Relaxed structures: Fm-3m MgO(100) on Fm-3m HfO2(110)

6 cells of MgO(100) on 3 of HfO2(110), with [011] along [1-1-2]; the film is strained by +4.3% and −1.7% in the plane and −0.6% along its normal. The learned potential PET-MAD placed the film on the substrate, for up to three pairs of terminations. DFT then relaxed up to 6 Å on each side of the interface, with the rest of the substrate held and the rest of the film rigid, and the same atoms of each slab alone.

The interface (33 Hf, 54 Mg and 120 O atoms), relaxed in r2SCAN+rVV10:
207
Lattice="3.5624 5.0379 0 -7.1247 5.0379 0 0 0 50.4" pbc="T T F"
O -5.343 3.824 6.746
O -1.781 3.824 6.746
O 1.782 3.824 6.746
O -5.343 6.25 6.749
O -1.781 6.25 6.749
O 1.782 6.25 6.749
Hf -3.561 5.034 7.004
Hf 0.001 5.034 7.004
Hf -3.561 10.072 7.004
Hf -1.779 2.517 8.401
Hf -5.342 7.554 8.401
Hf -1.779 7.554 8.401
O 0.001 1.262 8.574
O -3.56 3.763 8.572
O 0.002 3.763 8.572
O -3.561 6.3 8.574
O 0.001 6.3 8.574
O -3.56 8.801 8.572
Hf -0.001 0 10.425
O -1.78 1.262 10.354
O -5.343 3.783 10.353
O -1.781 3.783 10.353
O 1.782 3.783 10.353
Hf -3.563 5.038 10.425
Hf -0.001 5.038 10.425
O -5.343 6.3 10.354
O -1.78 6.3 10.354
O 0 1.26 12.139
Hf -1.781 2.519 12.139
Hf 1.781 2.519 12.139
O -3.562 3.778 12.139
O 0 3.779 12.139
O -3.562 6.297 12.139
O 0 6.297 12.139
Hf -1.781 7.557 12.139
O -3.562 8.816 12.139
Hf 0 0 13.92
O -1.781 1.259 13.92
O -5.344 3.778 13.92
O -1.781 3.778 13.92
O 1.781 3.779 13.92
Hf -3.562 5.038 13.92
Hf 0 5.038 13.92
O -5.343 6.297 13.92
O -1.781 6.297 13.92
O 0 1.26 15.701
Hf -1.781 2.519 15.701
Hf 1.781 2.519 15.701
O -3.562 3.778 15.701
O 0 3.779 15.701
O -3.562 6.297 15.701
O 0 6.297 15.701
Hf -1.781 7.557 15.701
O -3.562 8.816 15.701
Hf 0 0 17.482
O -1.781 1.259 17.482
O -5.344 3.778 17.482
O -1.781 3.778 17.482
O 1.781 3.779 17.482
Hf -3.562 5.038 17.482
Hf 0 5.038 17.482
O -5.343 6.297 17.482
O -1.781 6.297 17.482
O 0 1.26 19.264
Hf -1.781 2.519 19.264
Hf 1.781 2.519 19.264
O -3.562 3.778 19.264
O 0 3.779 19.264
O -3.562 6.297 19.264
O 0 6.297 19.264
Hf -1.781 7.557 19.264
O -3.562 8.816 19.264
O -1.785 5.953 20.867
Hf -3.534 4.949 21.039
Hf 0.032 5.081 21.012
Hf -3.518 10 20.975
O -2.01 3.455 21.143
O 1.808 3.537 21.088
O -5.342 6.076 21.143
O 1.865 6.055 21.101
O -1.736 8.536 21.101
O -0.108 3.892 22.717
O -0.05 6.462 22.711
O -3.404 6.502 22.85
O -3.516 9.066 22.779
Hf -5.293 7.552 22.885
Hf -1.824 2.511 23.014
O 0.06 1.502 23.081
O -3.719 4.038 23.116
Hf -1.756 7.798 23.161
Hf 0.038 4.943 24.394
O 1.67 3.665 24.579
Hf 3.486 5.036 24.57
Hf -3.202 5.465 24.616
O 1.7 6.146 24.608
O -1.842 3.853 24.703
O -5.198 5.761 24.823
O -1.314 6.41 24.807
O -2.836 8.224 24.908
O 0.014 0.16 26.785
O -0.356 4.447 26.824
O -2.991 5.844 26.779
Mg -0.734 6.545 26.9
Mg -3.176 8.031 26.864
Mg -0.177 2.311 27.032
Mg -2.55 3.801 26.99
Mg -5.04 5.591 26.956
O -2.228 1.843 27.14
O -4.624 3.504 27.05
Mg 1.606 4.74 27.094
O -5.259 7.675 27.14
O -3.161 8.096 29.049
Mg -2.269 1.828 29.116
O -0.189 2.248 29.104
Mg -4.657 3.488 29.059
O -2.53 3.949 29.083
Mg -0.477 4.372 29.1
O 1.605 4.764 29.13
Mg -7.024 5.162 29.114
O -4.974 5.569 29.085
Mg -2.886 5.991 29.058
O -0.823 6.416 29.061
Mg -5.231 7.676 29.109
O -2.277 1.822 31.178
Mg -0.191 2.241 31.176
O -4.647 3.487 31.164
Mg -2.568 3.922 31.17
O -0.486 4.341 31.179
Mg 1.589 4.754 31.187
O -7.022 5.168 31.178
Mg -4.946 5.583 31.173
O -2.874 6.012 31.167
Mg -0.798 6.435 31.168
O -5.237 7.687 31.181
Mg -3.16 8.101 31.167
Mg -2.273 1.813 33.257
O -0.195 2.233 33.257
Mg -4.648 3.493 33.257
O -2.57 3.913 33.257
Mg -0.492 4.332 33.257
O 1.586 4.752 33.257
Mg -7.023 5.172 33.257
O -4.945 5.592 33.257
Mg -2.867 6.012 33.257
O -0.789 6.432 33.257
Mg -5.242 7.691 33.257
O -3.164 8.111 33.257
O -2.273 1.813 35.338
Mg -0.195 2.233 35.338
O -4.648 3.493 35.338
Mg -2.57 3.913 35.338
O -0.492 4.332 35.338
Mg 1.586 4.752 35.338
O -7.023 5.172 35.338
Mg -4.945 5.592 35.338
O -2.867 6.012 35.338
Mg -0.789 6.432 35.338
O -5.242 7.691 35.338
Mg -3.164 8.111 35.338
Mg -2.273 1.813 37.418
O -0.195 2.233 37.418
Mg -4.648 3.493 37.418
O -2.57 3.913 37.418
Mg -0.492 4.332 37.418
O 1.586 4.752 37.418
Mg -7.023 5.172 37.418
O -4.945 5.592 37.418
Mg -2.867 6.012 37.418
O -0.789 6.432 37.418
Mg -5.242 7.691 37.418
O -3.164 8.111 37.418
O -2.275 1.813 39.485
Mg -0.196 2.232 39.501
O -4.649 3.492 39.485
Mg -2.571 3.912 39.501
O -0.493 4.332 39.485
Mg 1.585 4.751 39.501
O -7.024 5.171 39.485
Mg -4.946 5.591 39.501
O -2.868 6.011 39.485
Mg -0.79 6.431 39.501
O -5.243 7.69 39.485
Mg -3.165 8.11 39.501
Mg -2.273 1.813 41.581
O -0.197 2.233 41.563
Mg -4.648 3.492 41.581
O -2.572 3.912 41.563
Mg -0.492 4.332 41.581
O 1.585 4.752 41.563
Mg -7.023 5.172 41.581
O -4.946 5.591 41.563
Mg -2.867 6.011 41.581
O -0.79 6.431 41.563
Mg -5.242 7.691 41.581
O -3.165 8.11 41.563
O -2.273 1.813 43.672
Mg -0.195 2.232 43.652
O -4.648 3.492 43.672
Mg -2.57 3.912 43.652
O -0.492 4.332 43.672
Mg 1.586 4.752 43.652
O -7.023 5.171 43.672
Mg -4.945 5.591 43.652
O -2.867 6.011 43.672
Mg -0.789 6.431 43.652
O -5.242 7.69 43.672
Mg -3.164 8.11 43.652

The strained slab of Fm-3m MgO(100) alone (54 Mg and 54 O atoms), relaxed in r2SCAN+rVV10:
108
Lattice="3.5624 5.0379 0 -7.1247 5.0379 0 0 0 30.24" pbc="T T F"
O -2.281 1.8 6.765
Mg -0.203 2.22 6.807
O -4.656 3.48 6.765
Mg -2.578 3.9 6.807
O -0.5 4.319 6.765
Mg 1.578 4.739 6.807
O -7.031 5.159 6.765
Mg -4.953 5.579 6.807
O -2.875 5.999 6.765
Mg -0.797 6.418 6.807
O -5.25 7.678 6.765
Mg -3.172 8.098 6.807
Mg -2.281 1.8 8.868
O -0.203 2.22 8.876
Mg -4.656 3.48 8.868
O -2.578 3.9 8.876
Mg -0.5 4.319 8.868
O 1.578 4.739 8.876
Mg -7.031 5.159 8.868
O -4.953 5.579 8.876
Mg -2.875 5.999 8.868
O -0.797 6.418 8.876
Mg -5.25 7.678 8.868
O -3.172 8.098 8.876
O -2.281 1.8 10.956
Mg -0.203 2.22 10.957
O -4.656 3.48 10.956
Mg -2.578 3.9 10.957
O -0.5 4.319 10.956
Mg 1.578 4.739 10.957
O -7.031 5.159 10.956
Mg -4.953 5.579 10.957
O -2.875 5.999 10.956
Mg -0.797 6.418 10.957
O -5.25 7.678 10.956
Mg -3.172 8.098 10.957
Mg -2.281 1.8 13.04
O -0.203 2.22 13.04
Mg -4.656 3.48 13.04
O -2.578 3.9 13.04
Mg -0.5 4.319 13.04
O 1.578 4.739 13.04
Mg -7.031 5.159 13.04
O -4.953 5.579 13.04
Mg -2.875 5.999 13.04
O -0.797 6.418 13.04
Mg -5.25 7.678 13.04
O -3.172 8.098 13.04
O -2.281 1.8 15.12
Mg -0.203 2.22 15.12
O -4.656 3.48 15.12
Mg -2.578 3.9 15.12
O -0.5 4.319 15.12
Mg 1.578 4.739 15.12
O -7.031 5.159 15.12
Mg -4.953 5.579 15.12
O -2.875 5.999 15.12
Mg -0.797 6.418 15.12
O -5.25 7.678 15.12
Mg -3.172 8.098 15.12
Mg -2.281 1.8 17.201
O -0.203 2.22 17.201
Mg -4.656 3.48 17.201
O -2.578 3.9 17.201
Mg -0.5 4.319 17.201
O 1.578 4.739 17.201
Mg -7.031 5.159 17.201
O -4.953 5.579 17.201
Mg -2.875 5.999 17.201
O -0.797 6.418 17.201
Mg -5.25 7.678 17.201
O -3.172 8.098 17.201
O -2.282 1.8 19.267
Mg -0.204 2.219 19.283
O -4.657 3.479 19.267
Mg -2.579 3.899 19.283
O -0.501 4.319 19.267
Mg 1.577 4.738 19.283
O -7.032 5.158 19.267
Mg -4.954 5.578 19.283
O -2.876 5.998 19.267
Mg -0.798 6.418 19.283
O -5.251 7.677 19.267
Mg -3.173 8.097 19.283
O -0.204 2.219 21.345
O -2.579 3.899 21.345
O 1.577 4.739 21.345
O -4.954 5.578 21.345
O -0.798 6.418 21.345
O -3.173 8.097 21.345
Mg -2.281 1.8 21.363
Mg -4.656 3.479 21.363
Mg -0.5 4.319 21.363
Mg -7.031 5.159 21.363
Mg -2.875 5.998 21.363
Mg -5.25 7.678 21.363
Mg -0.203 2.219 23.435
Mg -2.578 3.899 23.435
Mg 1.578 4.738 23.435
Mg -4.953 5.578 23.435
Mg -0.796 6.418 23.435
Mg -3.171 8.097 23.435
O -2.281 1.8 23.455
O -4.656 3.479 23.455
O -0.5 4.319 23.455
O -7.031 5.158 23.455
O -2.875 5.998 23.455
O -5.25 7.677 23.455
